Relaxed surfaces of Sc7SiS5 (Cmcm)

Miller indices refer to the conventional cell with roughly a = 3.7 Å, b = 12.1 Å, c = 21.6 Å. A slab's termination, or an adsorbate's site, needn't be the most stable one. Unless it was free, the lattice is the bulk crystal's, which may come from another functional.

A (130) slab (40 S, 56 Sc and 8 Si atoms), relaxed in r2SCAN:
104
Lattice="8.1929 0 0 0 21.5414 0 0 0 26.3402" pbc="T T F"
Si 1.386 5.385 7.514
Sc 4.019 5.385 7.747
S 4.806 3.032 7.976
S 4.806 7.738 7.976
Sc 7.302 3.895 8.156
Sc 7.302 6.876 8.156
S 8.108 1.518 8.48
Sc 2.311 2.544 8.543
Sc 2.311 8.226 8.543
S 8.108 9.253 8.48
Sc 5.632 0.887 9.041
Sc 5.632 9.883 9.041
S 3.167 10.787 9.005
S 3.167 21.525 9.005
S 6.422 12.335 9.418
S 6.422 19.977 9.418
Sc 0.708 11.473 9.5
Sc 0.708 20.839 9.5
S 1.499 13.889 9.866
S 1.499 18.423 9.866
Sc 3.999 13.196 9.962
Sc 3.999 19.116 9.962
Sc 1.659 5.385 10.216
Si 7.158 5.385 10.384
Sc 7.231 14.554 10.392
Si 4.968 16.156 10.4
Sc 7.231 17.758 10.392
Sc 4.811 3.848 10.595
Sc 4.811 6.922 10.595
Sc 2.228 16.156 10.739
Sc 8.017 2.551 11.015
S 2.35 3.088 10.965
S 2.35 7.682 10.965
Sc 8.017 8.219 11.015
S 5.621 1.593 11.415
S 5.621 9.177 11.415
Sc 3.165 0.789 11.583
Sc 3.165 9.982 11.583
S 0.685 0.019 11.848
S 0.685 10.752 11.848
Sc 6.389 11.561 12.007
Sc 6.389 20.751 12.007
S 3.942 12.313 12.286
S 3.942 19.999 12.286
Sc 1.58 13.318 12.525
Sc 1.58 18.995 12.525
S 7.241 13.822 12.783
S 7.241 18.49 12.783
Sc 4.777 14.62 12.905
Sc 4.777 17.692 12.905
Si 4.581 5.385 12.953
Sc 7.271 5.385 13.042
Sc 8.009 16.156 13.298
Sc 2.311 3.85 13.435
Sc 2.311 6.921 13.435
Si 2.507 16.156 13.387
S 8.04 3.052 13.557
S 8.04 7.719 13.557
Sc 5.508 2.547 13.815
Sc 5.508 8.224 13.815
S 3.146 1.543 14.055
S 3.146 9.228 14.055
Sc 0.699 0.79 14.334
Sc 0.699 9.981 14.334
S 6.403 10.79 14.492
S 6.403 21.522 14.492
Sc 3.923 11.56 14.757
Sc 3.923 20.753 14.757
S 1.467 12.364 14.925
S 1.467 19.948 14.925
Sc 7.264 13.322 15.325
Sc 7.264 18.99 15.325
S 4.738 13.859 15.375
S 4.738 18.453 15.375
Sc 4.86 5.385 15.601
Sc 2.277 14.619 15.745
Sc 2.277 17.693 15.745
Sc 8.049 3.783 15.948
Si 2.12 5.385 15.94
Sc 8.049 6.988 15.948
Si 8.123 16.156 15.956
Sc 5.429 16.156 16.124
Sc 3.089 2.426 16.379
Sc 3.089 8.345 16.379
S 5.589 3.119 16.474
S 5.589 7.652 16.474
Sc 6.38 0.703 16.84
Sc 6.38 10.068 16.84
S 0.666 1.565 16.922
S 0.666 9.206 16.922
S 3.921 0.016 17.335
S 3.921 10.754 17.335
Sc 1.456 11.658 17.299
Sc 1.456 20.654 17.299
Sc 4.777 13.315 17.797
Sc 4.777 18.997 17.797
S 7.173 12.289 17.86
S 7.173 20.024 17.86
Sc 7.979 14.665 18.184
Sc 7.979 17.647 18.184
S 2.282 13.803 18.364
S 2.282 18.509 18.364
Sc 3.069 16.156 18.593
Si 5.702 16.156 18.826
